Relaxed surfaces of VTa3P3As (Pmm2)

Miller indices refer to the conventional cell with roughly a = 3.3 Å, b = 3.3 Å, c = 11.2 Å. A slab's termination, or an adsorbate's site, needn't be the most stable one. Unless it was free, the lattice is the bulk crystal's, which may come from another functional.

A (001) slab (1 As, 3 P, 3 Ta and 1 V atoms), relaxed in PBEsol with the first 4 atoms held:
8
Lattice="3.2764 0 0 0 3.3246 0 0 0 24.3394" pbc="T T F"
P 0 0 10.279
Ta 1.638 1.662 11.22
P 0 1.662 13.114
Ta 1.638 0 14.036
P 1.638 0 7.435
Ta 0 1.662 8.38
As 1.638 1.662 16.098
V 0 0 16.61

A (001) slab (1 As, 3 P, 3 Ta and 1 V atoms), relaxed in PBEsol with the first 4 atoms held:
8
Lattice="3.2764 0 0 0 3.3246 0 0 0 24.0957" pbc="T T F"
P 1.638 0 10.06
Ta 0 1.662 11.009
P 0 0 12.888
Ta 1.638 1.662 13.829
As 1.638 1.662 7.398
V 0 0 8.331
P 0 1.662 15.737
Ta 1.638 0 16.556

A (013) slab (5 As, 15 P, 15 Ta and 5 V atoms), relaxed in PBEsol with the first 12 atoms held:
40
Lattice="3.2764 0 0 0 14.9814 0 0 0 26.0844" pbc="T T F"
P 1.638 5.368 11.142
P 0 12.803 11.192
Ta 1.638 1.449 12.412
V 0 8.879 12.465
P 0 3.257 13.026
Ta 0 5.766 13.015
Ta 1.638 13.222 13.046
As 1.638 10.635 13.126
P 1.638 7.581 13.623
P 0 0.035 13.673
Ta 1.638 3.662 14.892
V 0 11.093 14.946
Ta 1.638 11.993 7.598
As 1.638 6.473 7.756
P 0 13.843 7.878
V 0 4.668 8.111
Ta 0 1.288 8.216
Ta 1.638 8.953 8.172
P 1.638 3.059 8.5
P 0 10.639 8.784
V 0 6.623 9.856
Ta 1.638 14.17 9.875
Ta 0 3.532 10.521
P 0 0.993 10.578
As 1.638 8.395 10.624
Ta 1.638 11.017 10.602
P 0 5.475 15.527
Ta 0 7.961 15.5
Ta 1.638 0.44 15.556
As 1.638 12.85 15.627
P 1.638 9.781 16.031
P 0 2.243 16.106
Ta 1.638 5.908 17.395
V 0 13.324 17.448
Ta 0 10.222 17.817
Ta 1.638 2.723 17.881
P 0 7.749 18.036
As 1.638 0.154 18.213
P 1.638 11.907 18.533
P 0 4.391 18.612

A (112) slab (5 As, 15 P, 15 Ta and 5 V atoms), relaxed in PBEsol with the first 8 atoms held:
40
Lattice="4.6677 0 0 -0.0682 12.114 0 0 0 23.9205" pbc="T T F"
P 0.068 2.385 11.77
P 3.552 5.452 11.786
As 0.034 8.582 11.828
P 3.518 11.439 11.757
Ta 1.252 0.201 12.123
Ta 2.402 3.254 12.133
Ta 1.218 6.302 12.141
V 2.368 9.385 12.164
P 3.445 1.1 7.401
P 0.072 4.163 7.38
P 3.436 7.245 7.381
As 0.01 10.391 7.423
Ta 1.142 1.975 7.918
Ta 2.378 5.047 7.904
Ta 1.118 8.096 7.917
V 2.319 11.176 7.983
P 1.206 0.206 9.615
P 2.353 3.279 9.607
P 1.214 6.339 9.627
As 2.315 9.456 9.683
Ta 3.543 7.193 9.942
Ta 3.541 1.102 9.952
Ta 0.028 4.154 9.95
V -0.019 10.282 9.988
P 2.464 1.485 13.875
P 1.242 4.55 13.899
As 2.448 7.689 13.905
P 1.199 10.543 13.864
Ta 0.12 2.347 14.343
Ta 3.542 11.417 14.338
Ta 3.594 5.398 14.384
V 0.102 8.496 14.366
V 2.462 7.56 16.227
P 3.604 9.627 16.248
Ta 1.293 10.531 16.233
P 0.09 0.582 16.303
Ta 2.39 1.482 16.251
P 3.695 3.625 16.308
Ta 1.388 4.504 16.272
As 0.148 6.802 16.404

A (103) slab (5 As, 15 P, 15 Ta and 5 V atoms), relaxed in PBEsol with the first 12 atoms held:
40
Lattice="3.3246 0 0 0 14.8855 0 0 0 26.0828" pbc="T T F"
P 0 1.241 11.152
As 1.662 8.797 11.251
Ta 0 5.145 12.402
Ta 1.662 12.552 12.371
Ta 1.662 0.866 13.003
P 1.662 3.371 13.024
P 0 10.757 12.974
V 0 8.369 13.056
P 0 13.963 13.612
As 1.662 6.634 13.712
Ta 1.662 10.388 14.832
Ta 0 2.981 14.863
Ta 1.662 2.033 7.589
P 1.662 7.516 7.802
P 0 0.236 7.898
Ta 0 9.358 8.053
Ta 1.662 5.103 8.189
V 0 12.856 8.292
As 1.662 11.187 8.545
P 0 3.403 8.736
Ta 0 7.295 9.865
Ta 1.662 14.766 9.856
V 0 10.544 10.531
Ta 1.662 3.021 10.569
P 1.662 5.531 10.561
P 0 12.964 10.553
P 1.662 1.205 15.511
V 0 6.23 15.503
P 0 8.593 15.46
Ta 1.662 13.604 15.479
P 0 11.809 16.025
As 1.662 4.513 16.089
Ta 1.662 8.234 17.319
Ta 0 0.8 17.365
V 0 4.026 17.778
Ta 1.662 11.387 17.8
P 0 6.399 17.911
P 1.662 13.878 18.003
P 0 9.731 18.539
As 1.662 2.45 18.622

A (111) slab (5 As, 15 P, 15 Ta and 5 V atoms), relaxed in PBEsol with the first 16 atoms held:
40
Lattice="4.6677 0 0 2.2998 11.4198 0 0 0 25.9475" pbc="T T F"
As 4.702 9.58 10.907
V 2.368 10.432 11.085
P 3.552 6.498 11.456
Ta 5.886 7.401 11.644
P 4.736 3.484 12.019
Ta 2.402 4.405 12.211
P 3.586 0.477 12.583
Ta 1.252 1.406 12.777
As 2.402 9.103 13.192
V 4.736 9.955 13.37
P 1.252 6.021 13.74
Ta 3.586 6.924 13.929
P 2.436 3.007 14.303
Ta 4.77 3.928 14.495
P 1.286 0 14.867
Ta 3.62 0.929 15.061
P 4.798 4.488 7.315
Ta 2.483 5.303 7.858
P 3.444 1.435 7.962
Ta 1.154 2.421 8.306
As 2.385 10.047 8.526
V 4.692 10.948 8.908
P 5.824 7.08 9.035
Ta 3.473 7.861 9.435
P 2.328 3.957 9.795
Ta 4.687 4.915 9.886
P 1.202 0.949 10.296
Ta 3.54 1.884 10.475
As 4.809 8.625 15.401
V 2.461 9.497 15.693
P 3.597 5.549 15.966
Ta 5.965 6.481 16.292
Ta 2.427 3.508 16.723
P 4.748 2.572 16.777
Ta 1.338 0.454 17.176
P 5.946 10.963 17.287
V 4.848 8.897 17.712
As 2.553 8.215 18.014
Ta 3.844 5.952 18.273
P 1.488 5.054 18.472
